Relaxed structures: Fe10Si

The outermost plane of Fe on both faces of a (100) film of Fe10Si was replaced by Co, Ni or Ru. The film has 22 atoms in its cell. They relaxed, at the in-plane lattice that an earlier step gave it.

A (100) film of Fe10Si, about 10 Å thick, spin-polarized, relaxed in PBEsol:
22
Lattice="3.935 0 0 0 6.0795 0 0 0 22.4951" pbc="T T F"
Fe 0 0.491 6.532
Fe 1.968 4.792 6.959
Fe 0 2.825 7.366
Fe 1.968 0.967 7.793
Fe 0 5.067 8.32
Si 1.968 3.18 8.793
Fe 0 1.279 9.189
Fe 1.968 5.442 9.663
Fe 0 3.491 10.137
Fe 1.968 1.564 10.578
Fe 0 5.741 11.036
Fe 1.968 3.813 11.459
Fe 0 1.911 11.918
Fe 1.968 6.063 12.358
Fe 0 4.112 12.832
Fe 1.968 2.195 13.306
Si 0 0.294 13.702
Fe 1.968 4.487 14.175
Fe 0 2.507 14.702
Fe 1.968 0.649 15.129
Fe 0 4.762 15.536
Fe 1.968 2.983 15.964

A (100) film of Fe10Si, about 10 Å thick, with Co for the outermost Fe, spin-polarized, relaxed in PBEsol:
22
Lattice="3.935 0 0 0 6.0795 0 0 0 22.4341" pbc="T T F"
Co 0 0.469 6.58
Fe 1.968 4.826 6.916
Fe 0 2.805 7.301
Fe 1.968 0.984 7.744
Fe 0 5.05 8.295
Si 1.968 3.194 8.747
Fe 0 1.279 9.165
Fe 1.968 5.445 9.629
Fe 0 3.48 10.102
Fe 1.968 1.567 10.538
Fe 0 5.741 11.01
Fe 1.968 3.813 11.424
Fe 0 1.907 11.896
Fe 1.968 6.074 12.332
Fe 0 4.109 12.805
Fe 1.968 2.196 13.269
Si 0 0.281 13.687
Fe 1.968 4.504 14.14
Fe 0 2.49 14.69
Fe 1.968 0.67 15.133
Fe 0 4.728 15.518
Co 1.968 3.006 15.855

A (100) film of Fe10Si, about 10 Å thick, with Ni for the outermost Fe, spin-polarized, relaxed in PBEsol:
22
Lattice="3.935 0 0 0 6.0795 0 0 0 22.4341" pbc="T T F"
Ni 0 0.447 6.588
Fe 1.968 4.864 6.922
Fe 0 2.797 7.287
Fe 1.968 1.019 7.744
Fe 0 5.014 8.31
Si 1.968 3.203 8.738
Fe 0 1.269 9.158
Fe 1.968 5.445 9.622
Fe 0 3.47 10.105
Fe 1.968 1.571 10.529
Fe 0 5.743 11.01
Fe 1.968 3.811 11.425
Fe 0 1.903 11.905
Fe 1.968 0.004 12.329
Fe 0 4.108 12.812
Fe 1.968 2.206 13.276
Si 0 0.271 13.696
Fe 1.968 4.54 14.124
Fe 0 2.455 14.69
Fe 1.968 0.678 15.147
Fe 0 4.69 15.513
Ni 1.968 3.028 15.846

A (100) film of Fe10Si, about 10 Å thick, with Ru for the outermost Fe, spin-polarized, relaxed in PBEsol:
22
Lattice="3.935 0 0 0 6.0795 0 0 0 22.4341" pbc="T T F"
Ru 0 0.451 6.444
Fe 1.968 4.846 6.916
Fe 0 2.818 7.305
Fe 1.968 1.004 7.764
Fe 0 5.044 8.298
Si 1.968 3.202 8.739
Fe 0 1.283 9.159
Fe 1.968 5.444 9.632
Fe 0 3.481 10.101
Fe 1.968 1.572 10.538
Fe 0 5.741 11.009
Fe 1.968 3.813 11.425
Fe 0 1.903 11.896
Fe 1.968 6.073 12.333
Fe 0 4.11 12.802
Fe 1.968 2.191 13.276
Si 0 0.272 13.695
Fe 1.968 4.51 14.136
Fe 0 2.471 14.67
Fe 1.968 0.657 15.129
Fe 0 4.708 15.518
Ru 1.968 3.024 15.99
